Relaxed structures from a DFT study of interstitial N in SiC (P63mc); 4H polytype

They can include metastable forms, forms that only their symmetry keeps from distorting, and reference structures, such as a clean host or a free molecule. Many lattices were held, and may come from another functional. Learned potentials proposed many of the starting structures, and made any amorphous part.

A supercell with the defect (48 C, 1 N and 48 Si atoms, net moment 1 μB), relaxed in r2SCAN:
97
Lattice="9.2337 5.3311 0 -9.2337 5.3311 0 0 5.3311 10.0772" pbc="T T T"
Si -6.164 5.312 0.005
Si 3.087 5.313 0.005
Si -4.66 7.953 0.006
Si -1.538 7.973 -0.001
Si 1.583 7.954 0.007
Si 6.039 5.157 0.111
Si 0.117 10.49 0.112
C -1.539 2.634 1.809
C 1.535 2.659 1.885
C -6.155 5.316 1.898
C -3.079 5.332 1.882
C 0.001 5.332 1.883
C 3.076 5.316 1.899
C -4.634 7.979 1.9
C -1.539 7.992 1.891
C 1.556 7.979 1.9
C 4.621 7.99 1.886
C 6.105 5.284 1.966
C 0.051 10.615 1.967
Si 0.006 1.76 2.499
Si -4.611 4.437 2.518
Si -1.538 4.433 2.494
Si 1.535 4.437 2.518
Si -6.164 7.091 2.528
Si -3.084 7.104 2.519
Si 0.008 7.104 2.519
Si 3.088 7.091 2.528
Si 6.152 7.091 2.499
Si -1.538 9.768 2.528
Si 4.585 4.411 2.571
Si 1.573 9.742 2.572
C -1.538 4.438 4.39
C 1.539 4.445 4.411
C -6.16 7.103 4.422
C -3.078 7.115 4.406
C 0.003 7.115 4.406
C 3.085 7.103 4.421
C 6.16 7.119 4.398
C -4.632 9.764 4.45
C -1.538 9.809 4.392
C 4.62 9.777 4.411
C -0.001 12.45 4.399
C 1.557 9.764 4.451
Si -3.077 5.332 5.022
Si 0 5.332 5.022
Si -7.697 8.003 5.037
Si -1.538 8.046 4.974
Si 4.621 8.003 5.036
Si 7.695 8.002 5.034
Si -3.083 10.678 5.031
Si 0.006 10.678 5.031
Si 3.07 5.332 5.056
Si -4.621 7.99 5.052
Si 1.544 7.99 5.052
Si 3.087 10.663 5.057
C -1.539 8.116 6.808
C -0.02 5.347 6.917
C -4.615 8 6.939
C 1.536 8 6.939
C 4.615 8.015 6.922
C -6.172 10.674 6.94
C -3.089 10.7 6.916
C 0.01 10.7 6.916
C 3.093 10.674 6.941
C 6.174 10.679 6.917
C -1.539 13.343 6.927
C 1.539 13.346 6.923
Si -1.54 6.358 7.369
Si -3.085 8.928 7.529
Si 0.006 8.928 7.528
Si 1.511 6.225 7.573
Si -6.157 8.894 7.561
Si 3.077 8.893 7.561
Si 6.158 8.897 7.564
Si -4.633 11.571 7.556
Si -1.54 11.57 7.552
Si 1.553 11.572 7.556
Si 4.643 11.556 7.573
Si -0.004 14.228 7.565
N -1.54 6.826 8.987
C -3.116 8.979 9.431
C 0.039 8.979 9.43
C -1.539 11.552 9.448
C 1.507 6.2 9.471
C 6.106 8.783 9.459
C -6.145 8.872 9.456
C 3.067 8.872 9.456
C -4.657 11.545 9.451
C 1.579 11.546 9.451
C 4.648 11.53 9.472
C 0.049 14.116 9.46
C 7.695 11.029 9.779
Si -1.539 8.21 9.991
Si -4.593 7.997 10.073
Si 1.517 7.997 10.072
Si -3.105 10.709 10.07
Si 0.028 10.71 10.07

A supercell with the defect (48 C, 1 N and 48 Si atoms, net moment 1 μB), relaxed in HSE06:
97
Lattice="9.2337 5.3311 0 -9.2337 5.3311 0 0 5.3311 10.0772" pbc="T T T"
Si -6.165 5.312 0.004
Si 3.087 5.313 0.005
Si -4.661 7.952 0.006
Si -1.538 7.974 -0.001
Si 1.583 7.953 0.007
Si 6.039 5.157 0.111
Si 0.117 10.489 0.112
C -1.539 2.634 1.809
C 1.535 2.659 1.885
C -6.155 5.316 1.899
C -3.079 5.331 1.883
C 0.001 5.332 1.883
C 3.077 5.315 1.899
C -4.634 7.979 1.901
C -1.539 7.992 1.891
C 1.556 7.979 1.901
C 4.621 7.99 1.886
C 6.105 5.284 1.966
C 0.052 10.615 1.967
Si 0.006 1.76 2.499
Si -4.611 4.437 2.518
Si -1.538 4.432 2.493
Si 1.535 4.437 2.518
Si -6.164 7.091 2.528
Si -3.084 7.104 2.519
Si 0.007 7.104 2.519
Si 3.088 7.091 2.528
Si 6.152 7.091 2.499
Si -1.538 9.769 2.527
Si 4.585 4.411 2.572
Si 1.573 9.742 2.572
C -1.538 4.438 4.39
C 1.539 4.445 4.411
C -6.16 7.103 4.422
C -3.078 7.115 4.407
C 0.003 7.114 4.407
C 3.085 7.103 4.422
C 6.16 7.119 4.399
C -1.538 9.809 4.392
C 4.619 9.776 4.41
C -0.001 12.45 4.399
C -4.632 9.763 4.45
C 1.557 9.764 4.452
Si -3.077 5.332 5.021
Si -0.001 5.332 5.022
Si -7.697 8.002 5.036
Si -1.538 8.046 4.974
Si 4.621 8.002 5.036
Si 7.695 8.002 5.034
Si -3.083 10.677 5.03
Si 0.006 10.678 5.03
Si 3.07 5.332 5.056
Si -4.621 7.989 5.052
Si 1.544 7.989 5.053
Si 3.088 10.663 5.056
C -1.539 8.116 6.808
C -0.019 5.347 6.917
C -4.615 8 6.939
C 1.536 8 6.939
C 4.616 8.015 6.922
C -6.172 10.674 6.941
C -3.089 10.7 6.916
C 0.01 10.7 6.916
C 3.093 10.674 6.941
C 6.173 10.679 6.917
C -1.539 13.343 6.928
C 1.539 13.346 6.923
Si -1.54 6.358 7.369
Si -3.085 8.928 7.53
Si 0.006 8.928 7.529
Si 1.511 6.224 7.573
Si -6.157 8.894 7.561
Si 3.077 8.893 7.561
Si 6.158 8.897 7.564
Si -4.632 11.571 7.555
Si -1.54 11.57 7.552
Si 1.552 11.572 7.556
Si 4.642 11.556 7.573
Si -0.004 14.229 7.565
N -1.54 6.826 8.988
C -3.117 8.98 9.431
C 0.039 8.98 9.431
C -1.539 11.553 9.449
C 1.507 6.2 9.471
C 6.105 8.783 9.46
C -6.146 8.872 9.456
C 3.068 8.872 9.456
C -4.658 11.545 9.451
C 1.58 11.546 9.451
C 4.648 11.531 9.472
C 0.05 14.115 9.46
C 7.695 11.032 9.776
Si -1.539 8.211 9.991
Si -4.594 7.997 10.072
Si 1.517 7.997 10.072
Si -3.105 10.71 10.07
Si 0.028 10.711 10.07

A supercell with the defect (48 C, 1 N and 48 Si atoms, net moment 1 μB), relaxed in PBEsol:
97
Lattice="9.2337 5.3311 0 -9.2337 5.3311 0 0 5.3311 10.0772" pbc="T T T"
Si -6.166 5.311 0.004
Si 3.089 5.312 0.005
Si -4.663 7.951 0.008
Si 1.586 7.953 0.008
Si 6.035 5.155 0.109
Si 0.122 10.489 0.111
C -1.538 2.634 1.811
C 1.535 2.659 1.885
C -6.155 5.316 1.898
C -3.079 5.332 1.883
C 0.001 5.332 1.883
C 3.077 5.316 1.898
C -4.634 7.979 1.901
C -1.539 7.993 1.891
C 1.556 7.979 1.901
C 4.621 7.991 1.885
C 6.106 5.286 1.967
C 0.051 10.616 1.968
Si 0.006 1.761 2.5
Si -4.612 4.437 2.517
Si -1.538 4.432 2.494
Si 1.535 4.437 2.518
Si -6.165 7.091 2.529
Si -3.083 7.104 2.519
Si 0.007 7.104 2.519
Si 3.089 7.091 2.529
Si 6.152 7.092 2.5
Si -1.538 9.77 2.525
Si 4.584 4.41 2.573
Si 1.575 9.741 2.574
C -1.538 4.438 4.39
C 1.54 4.445 4.41
C -6.16 7.103 4.422
C -3.077 7.114 4.407
C 0.003 7.114 4.407
C 3.085 7.103 4.422
C 6.16 7.119 4.398
C -1.537 9.811 4.391
C 4.619 9.776 4.409
C -0.001 12.45 4.398
C -4.631 9.763 4.452
C 1.557 9.763 4.454
Si -3.077 5.331 5.02
Si 0 5.331 5.021
Si -7.697 8.003 5.037
Si -1.537 8.047 4.97
Si 4.621 8.003 5.037
Si 7.696 8.001 5.035
Si -3.083 10.678 5.031
Si 0.007 10.678 5.031
Si 3.07 5.332 5.057
Si -4.62 7.989 5.053
Si 1.545 7.989 5.054
Si 3.088 10.663 5.058
C -1.539 8.119 6.807
C -0.02 5.345 6.916
C -4.615 8 6.94
C 1.536 7.999 6.94
C 4.616 8.015 6.922
C -6.173 10.675 6.942
C -3.089 10.7 6.917
C 0.011 10.7 6.917
C 3.094 10.674 6.942
C 6.172 10.676 6.916
C -1.54 13.342 6.928
C 1.538 13.347 6.923
Si -1.541 6.354 7.359
Si -3.085 8.926 7.531
Si 0.005 8.926 7.53
Si 1.51 6.225 7.573
Si -6.158 8.894 7.561
Si 3.077 8.894 7.561
Si 6.158 8.897 7.564
Si -4.633 11.572 7.556
Si -1.54 11.569 7.552
Si 1.553 11.573 7.556
Si 4.643 11.557 7.573
Si -0.005 14.229 7.565
N -1.543 6.829 8.986
C -3.119 8.981 9.432
C 0.042 8.981 9.431
C -1.539 11.552 9.448
C 1.507 6.202 9.47
C 6.105 8.779 9.458
C -6.145 8.872 9.456
C 3.068 8.872 9.455
C -4.66 11.544 9.45
C 1.582 11.546 9.45
C 4.648 11.532 9.471
C 0.05 14.113 9.459
C 7.695 11.03 9.768
Si -1.538 8.219 10
Si -4.593 7.996 10.072
Si 1.517 7.996 10.072
Si -3.105 10.713 10.071
Si 0.029 10.714 10.071
Si -1.538 13.306 10.076

A supercell with the defect (48 C, 1 N and 48 Si atoms, net moment 1 μB), relaxed in RPBE:
97
Lattice="9.2337 5.3311 0 -9.2337 5.3311 0 0 5.3311 10.0772" pbc="T T T"
Si -6.166 5.312 0.004
Si 3.089 5.312 0.004
Si -4.663 7.952 0.007
Si 1.585 7.953 0.008
Si 6.034 5.155 0.111
Si 0.123 10.488 0.112
C -1.539 2.634 1.811
C 1.535 2.659 1.885
C -6.155 5.316 1.898
C -3.079 5.332 1.883
C 0.001 5.332 1.883
C 3.077 5.316 1.898
C -4.634 7.979 1.901
C -1.539 7.993 1.89
C 1.556 7.979 1.901
C 4.621 7.991 1.886
C 6.105 5.286 1.968
C 0.052 10.616 1.97
Si 0.006 1.761 2.501
Si -4.612 4.437 2.517
Si -1.538 4.432 2.494
Si 1.535 4.437 2.518
Si -6.165 7.091 2.529
Si -3.084 7.104 2.519
Si 0.007 7.104 2.519
Si 3.088 7.091 2.529
Si 6.152 7.092 2.5
Si -1.538 9.77 2.525
Si 4.584 4.41 2.573
Si 1.575 9.741 2.574
C -1.538 4.438 4.389
C 1.54 4.445 4.409
C -6.16 7.103 4.422
C -3.078 7.114 4.406
C 0.003 7.114 4.406
C 3.085 7.103 4.421
C 6.16 7.119 4.398
C -1.537 9.812 4.391
C 4.619 9.776 4.409
C -0.001 12.45 4.399
C -4.632 9.763 4.452
C 1.557 9.763 4.454
Si -3.077 5.331 5.02
Si 0 5.331 5.021
Si -7.697 8.003 5.037
Si -1.538 8.047 4.97
Si 4.621 8.003 5.036
Si 7.696 8.002 5.035
Si -3.083 10.678 5.031
Si 0.007 10.678 5.031
Si 3.069 5.332 5.057
Si -4.62 7.989 5.053
Si 1.544 7.989 5.053
Si 3.088 10.663 5.058
C -1.539 8.12 6.806
C -0.019 5.344 6.915
C -4.615 8 6.94
C 1.536 7.999 6.94
C 4.615 8.015 6.922
C -6.173 10.675 6.942
C -3.089 10.7 6.917
C 0.011 10.701 6.917
C 3.094 10.674 6.942
C 6.172 10.676 6.915
C -1.54 13.343 6.928
C 1.539 13.347 6.922
Si -1.541 6.354 7.359
Si -3.085 8.927 7.53
Si 0.005 8.927 7.53
Si 1.51 6.225 7.573
Si -6.157 8.894 7.561
Si 3.077 8.894 7.561
Si 6.158 8.897 7.564
Si -4.633 11.572 7.556
Si -1.54 11.569 7.552
Si 1.553 11.573 7.556
Si 4.643 11.556 7.573
Si -0.005 14.229 7.565
N -1.542 6.828 8.986
C -3.119 8.981 9.432
C 0.042 8.981 9.431
C -4.66 11.544 9.45
C 1.582 11.546 9.45
C -1.539 11.552 9.448
C 1.507 6.202 9.47
C 6.105 8.78 9.457
C -6.145 8.872 9.455
C 3.067 8.872 9.455
C 4.648 11.532 9.471
C 0.05 14.113 9.458
C 7.695 11.026 9.775
Si -1.538 8.219 10
Si -4.593 7.996 10.072
Si 1.518 7.996 10.072
Si -3.105 10.713 10.071
Si 0.029 10.713 10.071
Si -1.538 13.306 10.075
